Relaxed structures: R-3 MgPdF6(0001) on P63/mmc MoTe2(0001)

4 cells of MgPdF6(0001) on 7 of MoTe2(0001), with [2-1-10] along [5-4-10]; the film is strained by −3.5% and −3.5% in the plane and +2.9% along its normal. The learned potential PET-MAD placed the film on the substrate, for up to three pairs of terminations. DFT then relaxed up to 6 Å on each side of the interface, with the rest of the substrate held and the rest of the film rigid, and the same atoms of each slab alone.

The interface (96 F, 16 Mg, 28 Mo, 16 Pd and 56 Te atoms), relaxed in r2SCAN+rVV10:
212
Lattice="-1.7729 9.2123 0 -7.0916 -6.1415 0 0 0 57.6" pbc="T T F"
Te -7.097 -2.047 6.83
Te -3.551 -2.047 6.83
Te -5.324 1.024 6.83
Te -1.778 1.024 6.83
Te -7.097 4.094 6.83
Te -3.551 4.094 6.83
Te -1.778 7.165 6.83
Mo -7.099 -4.094 8.62
Mo -5.326 -1.023 8.62
Mo -1.78 -1.023 8.62
Mo -7.099 2.048 8.62
Mo -3.553 2.048 8.62
Mo -5.326 5.119 8.62
Mo -1.78 5.119 8.62
Te -7.098 -2.047 10.414
Te -3.552 -2.047 10.414
Te -5.325 1.023 10.414
Te -1.779 1.023 10.414
Te -7.098 4.094 10.414
Te -3.552 4.094 10.414
Te -1.779 7.165 10.414
Te -7.092 -4.094 13.891
Te -5.319 -1.024 13.891
Te -1.773 -1.024 13.891
Te -7.092 2.047 13.891
Te -3.546 2.047 13.891
Te -5.319 5.118 13.891
Te -1.773 5.118 13.891
Mo -7.092 -2.047 15.687
Mo -3.546 -2.047 15.687
Mo -5.319 1.024 15.687
Mo -1.773 1.024 15.687
Mo -7.092 4.094 15.687
Mo -3.546 4.094 15.687
Mo -1.773 7.165 15.687
Te -7.092 -4.094 17.482
Te -5.319 -1.024 17.482
Te -1.773 -1.024 17.482
Te -7.092 2.047 17.482
Te -3.546 2.047 17.482
Te -5.319 5.118 17.482
Te -1.773 5.118 17.482
Te -7.092 -2.047 21.011
Te -3.546 -2.047 21.011
Te -5.319 1.024 21.011
Te -1.773 1.024 21.011
Te -7.092 4.094 21.011
Te -3.546 4.094 21.011
Te -1.773 7.165 21.011
Mo -7.092 -4.094 22.806
Mo -5.319 -1.024 22.806
Mo -1.773 -1.024 22.806
Mo -7.092 2.047 22.806
Mo -3.546 2.047 22.806
Mo -5.319 5.118 22.806
Mo -1.773 5.118 22.806
Te -7.092 -2.047 24.602
Te -3.546 -2.047 24.602
Te -5.319 1.024 24.602
Te -1.773 1.024 24.602
Te -7.092 4.094 24.602
Te -3.546 4.094 24.602
Te -1.773 7.165 24.602
Te -7.116 -4.138 28.023
Te -5.346 -1.068 28.03
Te -1.795 -1.057 28.017
Te -7.116 2.009 28.015
Te -3.563 2.005 28.025
Te -5.339 5.081 28.024
Te -1.793 5.072 28.036
Mo -7.112 -2.107 29.821
Mo -3.559 -2.079 29.806
Mo -5.345 0.99 29.803
Mo -1.792 0.979 29.815
Mo -3.577 4.046 29.812
Mo -7.119 4.053 29.802
Mo -1.803 7.138 29.803
Te -7.107 -4.157 31.638
Te -5.339 -1.059 31.607
Te -1.793 -1.061 31.634
Te -7.118 2.011 31.608
Te -3.571 2.003 31.621
Te -5.353 5.085 31.61
Te -1.8 5.078 31.598
F -5.419 -2.808 34.341
F -6.284 -5.343 34.392
F -7.258 -0.903 34.405
F -1.972 0.411 34.402
F -1.019 2.743 34.39
F -2.81 4.876 34.385
F -4.593 6.758 34.422
F -1.798 7.521 34.428
F -4.475 -0.103 34.459
F -6.325 1.872 34.506
F -5.452 4.234 34.493
F -3.645 2.438 34.578
Pd -6.986 -2.466 35.543
Mg -4.277 -1.743 35.457
Mg -1.606 5.921 35.482
Pd -3.319 0.937 35.598
Pd -7.755 2.455 35.561
Pd -4.332 5.216 35.594
F -4.074 -3.261 36.744
F -5.772 -1.292 36.685
F -3.062 -0.753 36.663
F -0.407 -0.238 36.738
F -7.514 0.804 36.698
F -1.417 4.412 36.742
F -3.107 6.392 36.695
F -6.68 -3.905 36.79
F -4.787 1.291 36.836
F -2.149 1.851 36.795
F -6.615 3.38 36.779
F -4.043 3.808 36.874
Mg -1.581 -1.218 37.942
Mg -6.023 0.302 37.949
Mg -5.199 -4.343 37.984
Mg -2.521 3.336 37.996
F -5.441 -2.756 39.129
F -2.833 -2.246 39.099
F -7.266 -0.72 39.103
F -4.554 -0.272 39.119
F -1.894 0.309 39.135
F -6.326 1.841 39.139
F -1.006 2.822 39.146
F -5.458 4.357 39.15
F -2.783 4.922 39.136
F -1.895 7.407 39.115
F -6.378 -5.367 39.158
F -3.705 2.317 39.174
Pd -4.276 -1.764 40.28
Pd -0.73 1.307 40.28
Pd -5.162 2.842 40.28
Pd -1.616 5.913 40.28
F -6.662 -3.849 41.436
F -4.001 -3.259 41.435
F -5.709 -1.253 41.434
F -3.116 -0.778 41.436
F -0.456 -0.188 41.435
F -7.548 0.757 41.436
F -4.888 1.347 41.435
F -2.164 1.818 41.434
F -6.596 3.353 41.434
F -4.002 3.828 41.436
F -1.342 4.418 41.435
F -3.05 6.424 41.434
Mg -6.935 -2.275 42.6
Mg -3.389 0.795 42.6
Mg -7.822 2.331 42.6
Mg -4.276 5.402 42.6
F -6.322 -5.309 43.764
F -5.435 -2.824 43.764
F -2.776 -2.238 43.764
F -7.208 -0.703 43.764
F -4.616 -0.228 43.761
F -1.889 0.247 43.764
F -6.321 1.782 43.764
F -3.663 2.368 43.764
F -1.07 2.843 43.761
F -5.502 4.379 43.761
F -2.776 4.853 43.764
F -1.956 7.449 43.761
Pd -5.162 -4.323 44.917
Pd -1.616 -1.252 44.917
Pd -6.049 0.283 44.917
Pd -2.503 3.354 44.917
F -6.596 -3.812 46.071
F -4.002 -3.337 46.073
F -5.774 -1.212 46.073
F -3.05 -0.741 46.071
F -0.457 -0.266 46.073
F -7.482 0.794 46.071
F -4.889 1.269 46.073
F -2.228 1.859 46.073
F -6.661 3.394 46.073
F -3.937 3.865 46.071
F -1.343 4.34 46.073
F -3.115 6.465 46.073
Mg -4.296 -1.793 47.224
Mg -0.717 1.331 47.183
Mg -5.149 2.867 47.183
Mg -1.637 5.884 47.224
F -6.312 -5.308 48.373
F -5.493 -2.768 48.398
F -3.653 2.369 48.373
F -1.055 2.805 48.4
F -5.487 4.341 48.4
F -2.834 4.909 48.398
F -2.818 -2.243 48.533
F -7.25 -0.708 48.533
F -4.572 -0.169 48.52
F -1.863 0.29 48.528
F -6.295 1.825 48.528
F -1.913 7.508 48.52
Pd -6.996 -2.413 49.619
Pd -3.332 0.979 49.634
Pd -7.764 2.514 49.634
Pd -4.337 5.264 49.619
Mg -1.629 -1.308 49.786
Mg -6.061 0.228 49.786
F -6.685 -3.884 50.666
F -3.955 -3.399 50.72
F -5.83 -1.385 50.744
F -0.385 -0.159 50.724
F -4.818 1.377 50.724
F -2.215 1.937 50.727
F -6.647 3.472 50.727
F -4.025 3.793 50.666
F -1.296 4.278 50.72
F -3.17 6.292 50.744
F -3.054 -0.518 50.785
F -7.486 1.018 50.785

The strained slab of R-3 MgPdF6(0001) alone (96 F, 16 Mg and 16 Pd atoms), relaxed in r2SCAN+rVV10:
128
Lattice="-1.7729 9.2123 0 -7.0916 -6.1415 0 0 0 30.24" pbc="T T F"
F -7.263 -0.976 6.92
F -4.603 6.7 6.92
F -5.512 -2.866 7.003
F -4.499 -0.066 6.973
F -1.954 0.392 7.001
F -6.387 1.927 7
F -1.037 2.72 7.03
F -5.469 4.255 7.03
F -2.853 4.811 7.003
F -1.84 7.611 6.973
F -6.295 -5.25 7.081
F -3.637 2.428 7.081
Mg -4.259 -1.699 7.893
Mg -1.599 5.978 7.893
Pd -6.993 -2.454 8.096
Pd -3.332 0.943 8.111
Pd -7.764 2.478 8.111
Pd -4.334 5.222 8.096
F -4.025 -3.297 9.201
F -5.742 -1.3 9.192
F -3.081 -0.773 9.184
F -7.514 0.763 9.184
F -1.366 4.38 9.2
F -3.083 6.377 9.192
F -2.166 1.839 9.342
F -6.598 3.374 9.342
F -6.679 -3.831 9.38
F -0.379 -0.217 9.355
F -4.812 1.318 9.356
F -4.02 3.846 9.38
Mg -1.594 -1.217 10.443
Mg -6.027 0.319 10.443
Mg -5.176 -4.356 10.509
Mg -2.517 3.321 10.509
F -5.426 -2.757 11.644
F -2.836 -2.25 11.625
F -7.268 -0.715 11.625
F -4.565 -0.276 11.643
F -2.767 4.92 11.644
F -1.905 7.401 11.643
F -6.364 -5.358 11.696
F -1.896 0.3 11.675
F -6.329 1.836 11.675
F -3.704 2.319 11.696
F -1.009 2.825 11.679
F -5.441 4.361 11.679
Pd -4.274 -1.765 12.801
Pd -0.728 1.306 12.801
Pd -5.16 2.841 12.801
Pd -1.614 5.912 12.801
F -6.66 -3.85 13.957
F -4 -3.261 13.956
F -5.707 -1.254 13.954
F -3.114 -0.78 13.957
F -0.454 -0.19 13.956
F -7.546 0.756 13.957
F -4.886 1.346 13.956
F -2.162 1.817 13.954
F -6.594 3.352 13.954
F -4 3.827 13.957
F -1.34 4.416 13.956
F -3.048 6.423 13.954
Mg -6.933 -2.277 15.12
Mg -3.388 0.794 15.12
Mg -7.82 2.329 15.12
Mg -4.274 5.4 15.12
F -6.32 -5.31 16.285
F -5.433 -2.825 16.285
F -2.774 -2.239 16.285
F -7.206 -0.704 16.285
F -4.614 -0.229 16.281
F -1.887 0.245 16.285
F -6.319 1.781 16.285
F -3.661 2.367 16.285
F -1.068 2.842 16.281
F -5.5 4.377 16.281
F -2.774 4.852 16.285
F -1.955 7.448 16.281
Pd -5.16 -4.324 17.438
Pd -1.614 -1.253 17.438
Pd -6.047 0.282 17.438
Pd -2.501 3.353 17.438
F -6.594 -3.813 18.591
F -4 -3.339 18.594
F -5.772 -1.213 18.593
F -3.048 -0.742 18.591
F -0.455 -0.268 18.594
F -7.48 0.793 18.591
F -4.887 1.268 18.594
F -2.227 1.857 18.593
F -6.659 3.393 18.593
F -3.935 3.864 18.591
F -1.341 4.338 18.594
F -3.113 6.464 18.593
Mg -4.294 -1.795 19.745
Mg -0.715 1.33 19.704
Mg -5.147 2.865 19.704
Mg -1.635 5.883 19.745
F -6.31 -5.31 20.893
F -5.491 -2.77 20.918
F -3.651 2.367 20.893
F -1.053 2.804 20.921
F -5.486 4.339 20.921
F -2.832 4.907 20.918
F -4.57 -0.17 21.041
F -1.861 0.288 21.048
F -6.293 1.824 21.048
F -1.911 7.507 21.041
F -2.816 -2.245 21.054
F -7.248 -0.709 21.054
Pd -6.994 -2.414 22.139
Pd -4.335 5.263 22.139
Pd -3.33 0.978 22.154
Pd -7.762 2.513 22.154
Mg -1.627 -1.309 22.307
Mg -6.059 0.226 22.307
F -6.683 -3.886 23.187
F -3.953 -3.4 23.241
F -0.384 -0.16 23.245
F -4.816 1.375 23.245
F -2.213 1.935 23.248
F -6.645 3.471 23.248
F -4.023 3.791 23.187
F -1.294 4.277 23.241
F -5.828 -1.387 23.265
F -3.052 -0.519 23.305
F -7.484 1.016 23.305
F -3.168 6.29 23.265
